Relaxed structures: amorphous SiO2/HfO2 with an oxide layer of 75% Dy and 25% Ga

Each slab has the added oxide between SiO2 below and HfO2 above. Learned potentials melted, quenched and relaxed it. DFT then relaxed only its middle, for up to 12 steps.

A slab (Dy6Ga2Hf24O108Si24), relaxed in r2SCAN:
164
Lattice="10.5 0 0 0 10.5 0 0 0 29" pbc="T T F"
O 1.267 0.123 5.312
O 0.49 7.967 5.417
O 6.557 0.323 5.507
O 2.345 2.781 5.484
O 3.813 0.568 5.624
O 9.202 10.196 5.553
O 9.549 5.747 5.805
Si 2.338 1.19 5.942
O 5.148 8.707 5.913
Si 0.176 9.542 5.884
O 1.743 5.409 5.969
O 7.135 4.186 6.13
O 4.388 4.452 6.197
Si 0.481 6.482 6.202
O 7.004 6.656 6.226
Si 5.132 10.328 6.169
Si 2.765 4.144 6.339
Si 7.849 10.387 6.437
Si 8.097 5.47 6.506
Si 6.256 7.944 6.844
Si 5.749 4.013 7.021
O 7.51 8.94 7.108
O 1.971 1.234 7.525
O 0.181 9.492 7.499
O 5.652 2.505 7.575
O 7.8 0.941 7.699
O 5.297 0.058 7.795
O 0.517 6.892 7.776
O 2.685 3.723 7.91
O 8.501 5.274 8.081
O 5.387 7.601 8.175
Si 6.307 1.23 8.346
O 5.978 4.854 8.411
Si 0.326 8.301 8.567
Si 2.272 2.344 8.655
Si 7.36 5.109 9.209
O 1.623 8.674 9.539
O 0.977 2.538 9.627
O 3.511 2.113 9.697
Si 5.567 7.316 9.793
O 6.482 1.424 9.909
O 9.93 7.896 9.89
O 6.947 6.453 9.98
O 7.82 3.834 10.093
O 4.241 6.621 10.432
Si 6.849 2.735 10.79
Si 0.837 8.014 10.84
O 5.867 8.622 10.776
O 9.671 1.076 10.878
O 5.455 3.571 10.94
Si 3.93 3.067 10.95
O 2.984 4.374 11.041
Si 0.357 2.135 11.067
O 1.673 6.682 11.263
Si 3.135 5.962 11.438
O 1.446 1.266 11.964
O 0.002 3.456 11.979
O 0.43 8.89 12.107
Ga 9.682 10.228 12.076
O 7.413 2.247 12.181
Si 6.658 8.607 12.192
O 3.873 2.123 12.282
O 7.211 7.1 12.415
O 7.952 9.574 12.362
Si 2.716 1.204 12.932
O 3.508 6.017 13.021
O 9.066 5.442 13.095
Si 10.122 4.231 13.356
O 3.216 10.316 13.516
Si 7.746 6.214 13.61
O 5.907 8.964 13.609
O 9.717 0.262 13.855
O 6.648 5.055 14.002
Dy 7.077 2.931 14.052
O 0.857 4.83 14.175
O 2.263 2.104 14.31
O 9.341 3.158 14.366
Dy 7.991 9.619 14.699
Dy 2.637 5.637 14.868
O 5.005 2.649 14.992
O 7.819 7.104 15.016
Dy 4.444 9.53 15.067
Dy 10.48 1.58 15.305
Si 3.475 2.32 15.428
O 6.419 0.51 15.451
O 3.771 7.371 15.934
O 3.056 3.735 16.143
Dy 6.267 5.688 16.075
O 3.436 0.841 16.163
O 9.057 0.283 16.252
O 7.199 3.673 16.386
Ga 6.182 1.993 16.54
O 9.976 2.333 17.668
O 4.776 5.494 17.746
O 4.739 9.263 17.724
O 4.822 2.224 17.833
O 9.857 5.62 17.902
O 2.219 5.679 17.911
O 7.375 5.818 17.938
O 2.234 9.154 17.926
O 7.39 1.82 18.038
Hf 3.484 7.454 17.998
O 9.986 8.93 17.988
O 7.468 9.014 17.959
O 2.243 2.136 18.123
Hf 8.7 3.883 18.125
Hf 8.751 0.197 18.181
Hf 3.432 0.372 18.244
Hf 3.41 3.925 18.252
Hf 8.787 7.354 18.441
Hf 6.058 9.15 19.417
Hf 0.75 2.172 19.451
Hf 0.818 5.621 19.451
Hf 6.011 5.618 19.48
O 4.925 7.38 19.478
Hf 0.885 9.081 19.476
O 10.216 0.412 19.56
Hf 6.057 2.102 19.56
O 4.899 0.402 19.678
O 4.883 3.881 19.737
O 10.123 3.873 19.686
O 7.445 3.864 19.785
O 2.197 0.305 19.934
O 2.161 3.948 19.912
O 10.172 7.303 19.875
O 2.203 7.384 19.853
O 7.431 0.281 19.966
O 7.426 7.359 19.973
O 1.043 2.111 21.593
O 6.289 2.116 21.598
O 1.034 5.615 21.596
O 6.287 5.61 21.583
O 1.036 9.105 21.598
O 6.289 9.106 21.591
O 3.567 2.109 21.792
O 8.816 2.113 21.786
O 3.561 5.61 21.785
O 8.814 5.613 21.795
O 3.564 9.108 21.786
O 8.815 9.114 21.799
Hf 2.452 0.359 22.078
Hf 7.703 0.363 22.082
Hf 2.451 3.86 22.076
Hf 7.7 3.863 22.076
Hf 2.446 7.36 22.08
Hf 7.702 7.362 22.077
Hf 5.035 2.11 23.181
Hf 10.287 2.112 23.175
Hf 5.037 5.609 23.168
Hf 10.285 5.612 23.184
Hf 5.035 9.107 23.174
Hf 10.287 9.111 23.185
O 1.08 0.362 23.548
O 6.328 0.359 23.549
O 1.08 3.863 23.548
O 6.329 3.867 23.549
O 6.328 7.356 23.544
O 3.889 0.358 23.605
O 9.14 0.368 23.61
O 3.889 3.861 23.602
O 9.138 3.86 23.605
O 1.079 7.362 23.558
O 3.888 7.36 23.601
O 9.137 7.363 23.61

A slab (Dy6Ga2Hf24O108Si24), relaxed in r2SCAN:
164
Lattice="10.5 0 0 0 10.5 0 0 0 29" pbc="T T F"
O 7.506 3.908 5.138
O 5.923 6.235 5.328
O 10.264 2.8 5.416
Si 8.931 3.667 5.925
Si 6.281 4.722 5.9
O 1.143 0.468 6.046
O 4.933 3.802 5.972
O 3.517 6.931 5.957
O 5.306 8.948 5.97
O 2.437 2.69 6.052
O 9.44 5.187 6.234
Si 5.055 7.336 6.194
O 4.754 1.205 6.264
Si 0.943 2.064 6.331
O 1.452 8.335 6.452
Si 3.985 2.627 6.601
O 1.377 5.684 6.777
Si 4.836 10.209 6.929
Si 2.263 7.018 6.96
Si 1.723 9.815 7.031
O 8.547 2.899 7.307
O 6.855 5.044 7.389
O 3.308 9.922 7.356
Si 10.419 5.594 7.456
O 5.298 7.05 7.781
O 0.447 2.175 7.901
O 3.798 2.827 8.205
O 10.167 6.987 8.232
O 5.816 10.239 8.234
Si 6.586 6.3 8.373
O 7.691 7.498 8.438
Si 9.658 3 8.486
O 2.628 7.058 8.541
O 1.031 9.946 8.453
O 10.247 4.505 8.638
Si 9.089 7.53 9.318
Si 5.212 10.133 9.743
Si 3.681 2.732 9.796
O 9.53 9.019 9.763
O 3.977 9.106 9.805
O 9.329 2.368 9.927
O 6.162 5.935 9.905
Si 2.943 7.86 9.895
Si 0.533 9.598 9.93
O 4.43 4.094 10.159
O 4.68 1.23 10.283
O 2.284 2.526 10.491
O 1.578 8.472 10.527
O 9.082 6.63 10.642
O 0.518 0.425 10.825
Si 4.855 5.506 10.78
O 3.61 6.656 10.781
O 6.299 9.685 10.828
Si 10.028 1.663 11.239
O 8.874 0.923 12.063
Si 4.933 1.396 12.051
O 6.462 1.822 12.197
Si 9.599 6.351 12.196
O 0.274 2.653 12.268
O 5.014 5.353 12.336
Ga 2.112 2.585 12.43
O 0.667 6.037 12.414
Si 5.963 9.355 12.442
O 3.953 2.513 12.47
O 4.65 10.399 12.639
O 8.792 4.996 12.673
O 5.713 7.865 12.8
Si 7.631 1.053 13.038
Dy 2.887 6.243 13.084
O 8.913 7.444 13.214
Dy 6.878 5.997 13.333
O 7.127 10.046 13.331
O 2.155 4.034 13.72
O 2.506 8.097 14.008
Dy 10.383 4.442 14.208
O 2.188 1.582 14.263
O 7.943 1.831 14.397
O 6.308 3.994 14.369
Dy 2.657 9.976 15.043
Si 2.42 3.021 15.072
O 3.73 5.794 15.104
Si 7.445 3.156 15.201
O 0.275 6.25 15.291
O 6.325 6.428 15.331
Dy 9.54 8.052 15.354
O 8.683 4.106 15.528
O 3.822 3.128 15.815
Ga 5.986 8.11 15.913
O 1.143 3.409 16.001
Hf 5.149 4.667 15.958
Dy 2.16 6.955 16.048
O 7.622 8.94 16.033
O 4.372 9.026 16.005
O 0.891 9.092 16.002
O 6.682 2.948 16.617
O 2.57 0.096 17.742
O 6.016 5.164 17.745
O 2.223 5.429 17.694
O 9.557 8.016 17.687
O 5.925 7.91 17.799
O 9.485 0.011 17.882
O 9.493 2.818 17.89
O 9.485 5.337 17.866
O 2.52 8.054 17.896
Hf 7.852 4.045 18.04
Hf 0.648 4.114 17.978
O 6.007 10.471 17.962
Hf 7.766 9.244 18.14
Hf 4.274 9.218 18.195
Hf 0.737 9.276 18.159
O 4.283 2.39 19.056
O 1.085 2.566 19.162
Hf 9.485 1.382 19.318
Hf 2.641 1.354 19.376
Hf 5.923 1.352 19.409
O 7.542 2.537 19.352
Hf 2.545 6.533 19.401
Hf 5.896 6.472 19.358
Hf 9.502 6.689 19.375
O 7.74 7.763 19.521
O 0.729 7.799 19.587
O 4.267 7.784 19.622
O 7.817 0.038 19.835
O 0.745 0.069 19.797
O 0.726 5.225 19.812
O 7.717 5.224 19.783
O 4.212 5.318 19.862
O 4.224 10.449 19.877
O 2.491 1.153 21.496
O 5.992 1.157 21.496
O 9.492 1.153 21.497
O 2.49 6.401 21.48
O 5.987 6.405 21.479
O 9.494 6.402 21.483
O 2.491 3.872 21.68
O 5.993 3.876 21.683
O 9.495 3.872 21.678
O 2.49 9.126 21.687
O 5.992 9.13 21.691
O 9.49 9.126 21.687
Hf 0.743 4.988 21.962
Hf 4.241 4.987 21.961
Hf 7.744 4.988 21.959
Hf 0.741 10.24 21.979
Hf 4.241 10.24 21.978
Hf 7.742 10.242 21.98
Hf 2.492 2.403 23.078
Hf 5.993 2.406 23.078
Hf 9.494 2.406 23.077
Hf 2.49 7.647 23.069
Hf 5.99 7.648 23.069
Hf 9.491 7.649 23.07
O 0.744 6.352 23.439
O 4.239 6.351 23.437
O 7.739 6.353 23.433
O 0.744 1.107 23.455
O 4.242 1.106 23.453
O 7.742 1.108 23.455
O 4.24 3.549 23.494
O 0.741 3.55 23.496
O 7.745 3.551 23.493
O 0.739 8.794 23.5
O 4.239 8.792 23.498
O 7.742 8.794 23.502

A slab (Dy6Ga2Hf24O108Si24), relaxed in r2SCAN:
164
Lattice="10.5 0 0 0 10.5 0 0 0 29" pbc="T T F"
O 0.204 5.249 5.143
O 2.096 7.242 5.277
O 9.776 2.42 5.398
O 7.091 1.838 5.544
O 10 7.893 5.499
O 7.37 8.236 5.482
O 4.869 7.239 5.612
O 8.949 10.359 5.607
Si 0.604 6.722 5.764
Si 8.625 1.405 6.03
Si 10.411 3.842 5.98
O 4.255 3.054 6.148
Si 3.409 7.758 6.121
Si 8.78 8.806 6.08
O 3.461 9.398 6.146
Si 6.324 7.329 6.334
Si 5.748 2.313 6.431
O 7.015 5.874 6.523
O 1.421 3.504 6.563
O 9.135 4.276 6.893
O 5.224 0.851 6.952
O 2.651 1.291 7.139
Si 2.862 2.906 7.07
Si 3.783 0.12 7.177
O 6.499 3.457 7.303
Si 7.624 4.631 7.347
O 0.657 6.54 7.381
O 3.221 7.095 7.599
O 8.755 1.414 7.673
O 8.639 8.682 7.729
O 6.136 8.044 7.798
Si 1.826 6.92 8.423
O 3.176 3.6 8.528
O 3.758 9.966 8.638
Si 7.291 8.768 8.688
O 7.843 4.937 8.911
O 7.026 10.352 8.936
Si 8.007 1.135 9.039
O 1.691 8.351 9.211
O 2.017 5.724 9.488
O 7.128 2.38 9.597
O 4.672 5.606 9.618
Si 3.326 4.745 9.661
Si 2.88 9.297 9.828
O 9.165 0.816 10.13
Si 7.673 3.836 10.139
O 7.322 8.101 10.141
O 3.959 8.401 10.701
O 2.279 10.415 10.819
O 9.035 3.404 10.914
O 3.252 3.939 11.047
Dy 5.865 6.611 10.981
Si 9.73 1.888 11.287
O 6.689 4.428 11.28
O 0.699 2.41 11.494
Dy 7.63 9.957 11.844
Si 4.278 8.503 12.339
O 9.347 8.82 12.338
Si 2.462 0.356 12.405
O 5.88 8.697 12.402
O 3.315 1.74 12.505
Si 3.366 3.34 12.528
O 9 1.246 12.556
O 10.228 6.173 12.65
O 4.13 6.961 12.812
Ga 6.501 3.354 12.916
Dy 0.228 4.095 12.895
O 3.434 9.661 13.005
O 6.344 1.557 13.101
O 4.769 3.867 13.23
Si 9.534 7.476 13.215
O 1.172 0.325 13.289
O 2.337 4.185 13.459
O 7.955 7.057 13.668
O 7.677 4.349 13.854
O 7.607 10.073 14.056
Dy 9.874 10.408 14.242
Dy 3.913 5.552 14.509
Si 6.608 0.817 14.569
Si 7.528 5.754 14.605
O 10.231 8.062 14.584
O 10.29 3.239 14.782
O 6.024 6.19 15.008
Dy 6.408 8.518 15.306
O 5.459 10.429 15.251
O 7.388 1.812 15.575
O 8.638 5.779 15.815
O 0.245 10.459 16.189
O 8.292 8.898 16.341
Hf 9.917 4.149 16.386
O 3.24 5.808 16.435
O 0.566 5.804 16.465
Hf 9.927 7.475 16.526
O 2.327 1.809 16.602
Si 1.687 0.332 16.735
O 2.7 9.573 16.806
Ga 7.288 2.222 17.375
O 8.815 3.231 17.736
O 6.016 3.431 17.82
O 6.053 8.032 17.786
Hf 2.118 5.724 17.989
O 0.821 3.876 18.054
O 0.89 7.639 18.085
O 6.944 0.514 18.196
O 8.839 7.292 18.215
Hf 7.725 9.061 18.279
O 1.402 0.438 18.43
Hf 2.399 2.476 18.517
Hf 2.478 8.949 18.704
O 3.356 4.247 18.835
O 3.393 7.126 18.894
O 4.103 1.791 19.256
Hf 5.267 3.81 19.534
Hf 5.239 7.537 19.579
O 9.27 9.359 19.579
O 4.155 9.469 19.61
Hf 5.54 0.506 19.746
Hf 10.028 3.778 19.762
Hf 10.15 7.173 19.815
Hf 10.398 0.455 19.867
O 9.204 1.976 19.949
O 9.096 5.481 20.007
O 5.945 5.693 20.007
O 1.148 5.766 20.067
O 1.256 2.281 20.203
O 6.601 9.104 20.164
O 6.415 2.248 20.297
O 1.242 9.154 20.285
O 0.04 0.43 21.859
O 5.288 0.429 21.86
O 0.039 3.928 21.856
O 5.288 3.929 21.861
O 0.038 7.435 21.858
O 5.289 7.428 21.858
O 2.568 0.433 22.053
O 7.818 0.427 22.058
O 2.567 3.932 22.055
O 7.815 3.926 22.055
O 2.567 7.434 22.05
O 7.817 7.43 22.056
Hf 1.453 2.182 22.341
Hf 6.702 2.176 22.345
Hf 1.453 5.684 22.338
Hf 6.703 5.678 22.343
Hf 1.45 9.184 22.339
Hf 6.702 9.179 22.344
Hf 4.036 0.43 23.445
Hf 9.29 0.428 23.447
Hf 4.039 3.931 23.446
Hf 9.29 3.927 23.442
Hf 4.037 7.432 23.442
Hf 9.289 7.431 23.444
O 0.084 2.182 23.814
O 5.333 2.179 23.818
O 0.085 5.683 23.812
O 5.335 5.683 23.818
O 0.081 9.184 23.814
O 5.327 9.179 23.812
O 2.891 2.183 23.87
O 8.143 2.179 23.872
O 2.893 5.684 23.865
O 8.145 5.678 23.867
O 2.886 9.183 23.869
O 8.138 9.179 23.877

A slab (Dy6Ga2Hf24O108Si24), relaxed in r2SCAN:
164
Lattice="10.5 0 0 0 10.5 0 0 0 29" pbc="T T F"
O 7.592 0.254 5.284
O 5.003 0.852 5.274
O 8.409 8.034 5.289
O 10.147 10.115 5.51
O 2.281 0.068 5.561
O 4.732 4.597 5.724
O 7.334 5.437 5.661
O 6.743 2.852 5.83
Si 8.635 9.6 5.812
Si 6.46 1.243 5.944
O 3.147 2.494 6.027
O 2.041 4.934 5.998
Si 3.574 0.929 6.073
O 9.927 5.965 6.094
Si 8.407 6.592 6.12
Si 6.264 4.363 6.279
Si 3.355 4.049 6.412
Si 0.918 10.482 6.459
Si 0.693 5.272 6.865
O 0.814 1.424 7.181
O 8.428 9.501 7.421
O 3.861 0.274 7.548
O 6.341 0.931 7.537
O 0.218 3.897 7.53
O 7.872 6.981 7.612
O 5.873 8.886 7.728
O 0.94 9.397 7.663
O 6.105 4.55 7.911
O 3.555 4.084 8.038
O 1.153 6.205 8.093
Si 7.405 8.448 8.116
Si 5.293 10.36 8.189
Si 0.314 2.493 8.271
O 9.287 2.164 8.664
Si 4.897 4.13 8.952
Si 0.362 9.501 9.209
O 5.242 2.66 9.509
O 9.43 10.22 9.501
O 1.267 2.401 9.604
Si 1.142 6.672 9.633
O 7.435 8.365 9.723
O 5.294 0.073 9.767
O 0.207 7.996 9.752
Si 8.894 1.194 9.897
O 1.352 10.371 10.168
O 4.721 5.036 10.273
O 0.414 5.407 10.318
O 2.56 7.175 10.333
O 7.417 1.413 10.403
Si 5.787 1.47 10.465
Si 1.029 1.338 10.837
O 5.033 8.158 10.81
O 9.894 1.586 11.149
Si 6.631 8.218 11.108
Si 3.672 7.588 11.462
Si 10.412 5.165 11.838
O 5.241 1.573 11.925
Si 4.579 4.835 11.895
O 8.772 5.015 11.867
O 6.946 6.832 11.859
O 7.186 9.36 12.106
O 1.645 1.355 12.297
O 4.003 6.286 12.376
O 0.466 3.818 12.5
O 3.498 3.864 12.536
O 6.102 4.519 12.493
Si 7.431 5.521 12.605
O 0.6 6.404 12.649
O 3.196 8.669 12.616
O 9.595 10.229 13.139
Dy 3.583 1.767 13.22
Si 8.232 9.356 13.371
Dy 9.816 2.075 13.486
Dy 0.551 8.43 13.647
O 8.817 7.866 13.697
Dy 1.817 5 14.097
O 7.648 5.387 14.232
Si 3.832 8.973 14.18
O 4.606 10.413 14.318
O 7.701 2.266 14.56
O 7.43 9.977 14.627
O 5.178 2.587 14.681
O 4.793 7.785 14.703
Ga 6.719 3.812 14.782
O 2.379 9.125 14.893
O 2.445 2.833 14.961
O 0.017 4 14.995
O 0.816 6.783 15.214
Hf 6.228 0.868 15.377
O 10.307 1.213 15.537
O 3.514 5.297 15.692
Dy 9.063 6.776 15.668
O 10.025 8.89 15.875
Hf 3.969 3.365 16.181
O 5.843 4.498 16.269
Hf 5.124 6.58 16.303
Hf 0.576 2.828 16.368
Ga 9.23 10.442 16.418
O 7.097 7.105 16.747
Dy 1.576 8.227 16.738
O 7.475 0.468 16.991
O 4.609 1.372 16.952
O 3.792 7.779 17.246
O 9.471 3.362 17.409
O 2.315 3.291 17.472
O 9.414 6.83 17.943
O 1.971 10.219 17.942
O 9.586 10.437 18.279
Hf 3.902 0.248 18.533
O 1.72 6.845 18.453
O 5.473 6.37 18.567
Hf 7.438 6.841 18.784
O 5.691 10.118 18.84
Hf 3.631 7.025 19.147
Hf 7.583 10.488 19.077
Hf 9.324 3.401 19.31
O 0.458 2.08 19.438
Hf 2.069 3.475 19.435
O 0.441 4.685 19.549
Hf 0.092 6.742 19.545
Hf 0.719 10.475 19.464
O 7.939 8.565 19.674
O 3.193 1.67 19.753
O 8.222 1.753 19.837
O 3.217 5.092 19.838
O 8.38 5.263 19.774
O 3.383 8.857 19.832
O 0.234 8.661 19.958
O 1.75 3.431 21.464
O 6.999 3.435 21.475
O 1.747 6.935 21.468
O 6.995 6.937 21.481
O 1.746 10.426 21.464
O 6.993 10.43 21.477
O 4.279 3.43 21.665
O 9.526 3.432 21.669
O 4.277 6.931 21.662
O 9.524 6.932 21.669
O 4.275 10.428 21.67
O 9.522 10.428 21.673
Hf 3.165 1.679 21.947
Hf 3.163 5.18 21.947
Hf 3.16 8.679 21.95
Hf 8.414 1.68 21.959
Hf 8.411 5.181 21.962
Hf 8.408 8.68 21.963
Hf 0.504 3.428 23.052
Hf 5.748 3.429 23.059
Hf 0.498 6.929 23.055
Hf 5.743 6.929 23.062
Hf 0.502 10.426 23.054
Hf 5.747 10.428 23.062
O 1.797 1.677 23.418
O 7.044 1.682 23.43
O 1.797 5.176 23.421
O 7.043 5.177 23.436
O 1.797 8.682 23.428
O 7.043 8.684 23.442
O 4.601 1.681 23.481
O 9.857 1.68 23.481
O 4.6 5.182 23.479
O 9.856 5.182 23.483
O 4.6 8.676 23.481
O 9.854 8.677 23.486

A slab (Dy6Ga2Hf24O108Si24), relaxed in r2SCAN:
164
Lattice="10.5 0 0 0 10.5 0 0 0 29" pbc="T T F"
O 1.678 7.81 5.172
O 2.26 10.498 5.404
O 1.025 2.388 5.614
O 9.948 6.637 5.637
O 1.518 5.007 5.67
O 4.038 8.484 5.824
O 7.526 5.428 5.943
Si 2.509 8.99 5.93
Si 1.042 6.544 5.953
Si 2.102 1.363 6.28
O 3.497 2.172 6.27
O 5.747 3.474 6.344
O 5.216 6.1 6.304
O 5.687 0.768 6.43
Si 0.705 3.779 6.389
O 9.637 4.157 6.363
Si 9.001 5.64 6.491
Si 6.244 4.941 6.79
Si 4.938 7.596 6.832
Si 4.978 2.168 6.884
O 6.199 8.6 7.104
O 2.074 9.091 7.482
O 1.365 6.654 7.552
Si 6.011 10.142 7.571
O 1.629 1.094 7.828
O 0.963 3.523 7.991
O 8.922 6.267 7.983
O 7.383 0.137 8.239
O 4.189 7.248 8.2
O 9.574 1.588 8.288
O 6.573 4.87 8.397
O 4.911 2.234 8.527
Si 1.471 7.997 8.478
Si 0.591 2.062 8.632
O 4.709 10.22 8.597
O 10.448 8.305 8.905
Si 8.236 1.189 9.107
O 7.261 2.44 9.184
Si 9.279 7.236 9.232
Si 4.701 1.016 9.602
Si 7.165 3.964 9.596
Si 3.885 7.408 9.793
O 7.971 7.881 9.836
O 2.335 7.968 9.833
O 8.73 4.251 9.961
O 0.7 2.122 10.237
O 8.657 0.63 10.544
O 3.435 1.515 10.451
O 10.045 6.412 10.462
O 3.692 6 10.624
O 4.973 8.216 10.612
O 5.789 0.571 10.777
O 6.275 4.111 10.948
Si 9.427 5.101 11.144
Dy 6.828 7.928 11.572
Si 0.555 2.637 11.742
O 0.151 4.218 11.798
O 2.236 10.178 11.783
Si 2.992 1.049 11.945
Si 8.761 0.691 12.147
O 8.117 5.499 12.07
Si 3.849 6.103 12.239
Si 5.848 0.489 12.42
Si 6.603 4.835 12.373
O 5.54 6.143 12.434
O 1.904 2.178 12.54
Dy 0.874 8.772 12.518
O 9.841 1.889 12.572
O 9.411 9.825 12.638
O 7.311 1.174 12.755
O 4.37 1.025 12.881
O 2.888 7.285 12.944
O 3.25 4.817 13.002
O 6.091 9.492 13.083
O 10.487 6.565 13.257
O 7.813 7.429 13.644
O 6.564 4.036 13.707
Hf 1.663 5.531 13.99
Si 9.207 6.824 14.299
O 1.445 9.763 14.34
O 0.808 3.946 14.685
Ga 6.612 8.418 14.668
Dy 0.395 1.148 14.753
O 8.915 5.492 15.186
O 5.04 7.692 15.162
O 9.817 8.03 15.151
Dy 3.029 8.485 15.164
O 2.025 6.604 15.604
Dy 7.086 3.814 15.773
O 9.214 0.3 15.918
Ga 10.195 4.393 16.06
O 9.098 2.927 16.243
O 1.601 1.765 16.287
O 5.733 2.277 16.256
O 7.313 8.346 16.361
Hf 9.213 8.952 16.745
Dy 5.439 7.064 17.324
O 6.763 5.268 17.433
O 3.364 8.365 17.353
O 0.489 5.163 17.532
O 0.351 8.017 17.631
Hf 8.957 1.438 17.745
O 7.215 0.229 17.787
O 3.683 5.695 17.756
O 0.121 0.038 17.911
Hf 1.936 6.84 17.875
O 3.711 0.626 17.976
Hf 5.609 1.59 18.031
Hf 1.767 1.499 18.171
O 7.519 2.704 18.459
O 10.396 2.508 18.689
O 8.775 8.491 18.838
O 5.512 8.445 19.004
O 2.257 3.205 19.076
O 5.176 3.224 19.1
Hf 3.713 9.488 19.232
Hf 7.044 4.475 19.26
Hf 0.286 4.312 19.36
Hf 3.737 4.548 19.374
Hf 0.247 9.243 19.405
Hf 7.197 9.572 19.431
O 2.056 8.218 19.503
O 8.941 5.16 19.746
O 1.883 0.21 19.831
O 1.858 5.647 19.775
O 5.462 0.337 19.865
O 8.887 0.357 19.86
O 5.464 5.666 19.882
O 0.18 4.376 21.495
O 3.677 4.375 21.492
O 7.179 4.375 21.493
O 0.179 9.63 21.48
O 3.679 9.625 21.481
O 7.176 9.627 21.481
O 0.178 1.656 21.677
O 3.678 1.651 21.676
O 7.178 1.651 21.679
O 0.179 6.902 21.675
O 3.679 6.899 21.687
O 7.18 6.899 21.685
Hf 1.928 0.536 21.963
Hf 5.427 0.535 21.961
Hf 8.928 0.538 21.962
Hf 1.928 5.784 21.976
Hf 5.429 5.785 21.977
Hf 8.929 5.784 21.977
Hf 0.179 3.118 23.075
Hf 3.679 3.117 23.071
Hf 7.178 3.117 23.073
Hf 0.179 8.372 23.062
Hf 3.679 8.373 23.068
Hf 7.18 8.374 23.068
O 1.93 4.41 23.448
O 5.427 4.41 23.446
O 8.928 4.41 23.45
O 1.927 9.663 23.434
O 5.427 9.664 23.435
O 8.925 9.663 23.431
O 1.928 1.968 23.494
O 5.427 1.968 23.492
O 8.928 1.968 23.496
O 1.924 7.223 23.497
O 5.429 7.223 23.5
O 8.932 7.224 23.497

A slab (Dy6Ga2Hf24O108Si24), relaxed in r2SCAN:
164
Lattice="10.5 0 0 0 10.5 0 0 0 29" pbc="T T F"
O 0.426 2.668 5.124
O 3.056 2.138 5.246
O 5.72 2.302 5.189
O 8.345 2.953 5.277
O 6.562 4.777 5.755
Si 6.883 3.196 5.884
Si 4.426 1.811 6.037
Si 9.728 3.36 5.985
Si 1.737 2.535 6.08
O 10.031 4.957 6.11
O 4.343 6.039 6.079
O 3.531 8.483 6.157
O 1.696 6.511 6.258
O 4.562 0.267 6.414
Si 3.181 6.99 6.659
O 1.871 3.975 6.849
Si 5.746 5.693 6.804
Si 0.891 5.282 6.95
O 1.403 1.349 7.156
O 6.633 6.939 7.292
Si 4.098 9.515 7.28
O 4.299 2.592 7.46
O 6.863 2.815 7.479
O 9.836 2.84 7.539
O 9.449 0.381 8.014
Si 0.095 1.511 8.112
O 5.412 4.876 8.165
O 5.341 8.984 8.169
Si 5.512 3.273 8.279
O 3.284 7.019 8.294
O 7.892 8.933 8.341
O 2.936 9.624 8.432
O 0.522 5.616 8.488
Si 6.588 8.017 8.496
Si 8.701 10.029 9.131
Si 2.754 8.196 9.304
O 1.164 7.931 9.513
O 0.43 1.791 9.672
Si 0.274 6.586 9.714
O 9.153 6.724 9.804
O 5.419 3.115 9.89
O 6.637 7.428 10.002
O 7.843 0.36 10.296
O 9.723 9.439 10.274
O 7.157 4.981 10.548
Si 7.791 6.452 10.608
O 3.575 7.951 10.699
Si 5.702 4.343 10.934
O 0.785 5.828 11.029
O 4.536 5.466 11.111
Si 0.527 1.904 11.299
Si 8.946 10.339 11.418
O 1.946 1.446 11.84
O 0.013 3.343 11.888
Si 3.986 6.838 11.868
O 9.883 0.954 12.025
O 8.134 6.735 12.196
O 5.989 3.676 12.379
Si 1.006 6.338 12.538
O 8.454 9.357 12.595
O 2.583 6.597 12.712
O 0.125 7.725 12.693
O 4.999 7.265 13.04
Si 9.04 7.908 12.972
Si 10.29 3.738 13.46
O 0.395 5.268 13.576
O 6.163 1.358 13.739
Si 5.549 2.867 13.686
Dy 2.473 1.103 13.865
O 3.967 2.772 13.986
O 8.765 3.771 14.022
O 0.729 2.73 14.342
Dy 7.511 5.672 14.41
O 8.675 7.546 14.472
O 4.094 10.308 14.61
Si 5.598 0.346 14.941
O 6.071 3.823 14.944
O 0.868 10.473 15.05
Dy 4.462 7.865 15.108
O 6.335 9.43 15.108
O 3.357 5.687 15.722
Ga 0.547 1.69 15.876
O 6.303 6.773 15.93
Dy 3.961 3.63 16.08
O 2.351 8.051 16.14
O 2.412 1.877 16.236
Dy 7.854 3.115 16.161
Ga 0.901 9.115 16.247
O 5.886 1.301 16.253
O 8.809 5.236 16.281
Dy 7.859 8.495 16.253
O 9.315 1.469 16.355
O 10.087 7.948 16.845
Hf 2.655 6.465 17.418
O 4.424 7.598 17.696
O 6.951 4.452 17.819
O 0.936 5.332 17.909
Hf 9.57 6.213 17.856
O 0.788 10.225 17.901
O 0.628 2.334 18.008
O 4.228 2.395 18.01
O 4.138 5.021 18.013
O 7.725 9.992 17.993
O 7.728 7.237 18.091
O 4.141 10.331 18.059
O 7.662 2.075 18.176
Hf 5.92 6.247 18.185
Hf 2.504 1.187 18.267
Hf 5.853 1.056 18.38
Hf 9.441 1.126 18.44
O 2.306 7.827 19.136
Hf 4.165 8.868 19.432
Hf 0.73 3.844 19.499
O 9.646 7.759 19.548
Hf 7.573 3.627 19.578
Hf 4.132 3.757 19.617
O 9.351 5.054 19.64
Hf 7.743 8.746 19.587
Hf 0.722 8.969 19.594
O 2.412 2.546 19.739
O 5.907 7.749 19.701
O 9.447 2.577 19.836
O 5.859 2.495 19.872
O 5.923 5.098 20.02
O 2.418 10.312 19.994
O 5.949 10.253 19.966
O 9.46 10.283 19.997
O 2.423 5.011 20.074
O 0.675 3.924 21.662
O 4.178 3.924 21.659
O 7.685 3.922 21.663
O 0.675 9.175 21.652
O 4.176 9.176 21.652
O 7.681 9.171 21.654
O 0.675 1.202 21.846
O 4.179 1.202 21.848
O 7.678 1.199 21.843
O 0.673 6.449 21.854
O 4.175 6.448 21.855
O 7.678 6.448 21.855
Hf 2.425 0.088 22.132
Hf 5.927 0.085 22.136
Hf 9.426 0.081 22.132
Hf 2.423 5.335 22.145
Hf 5.926 5.336 22.146
Hf 9.425 5.331 22.149
Hf 0.675 2.667 23.242
Hf 4.178 2.671 23.241
Hf 7.679 2.664 23.241
Hf 0.674 7.923 23.238
Hf 4.173 7.924 23.239
Hf 7.676 7.921 23.241
O 2.428 3.961 23.616
O 5.925 3.962 23.616
O 9.427 3.959 23.624
O 2.422 9.215 23.605
O 5.922 9.216 23.61
O 9.426 9.214 23.61
O 2.426 1.52 23.661
O 5.93 1.52 23.664
O 9.425 1.515 23.662
O 2.423 6.774 23.669
O 5.926 6.776 23.668
O 9.424 6.772 23.672
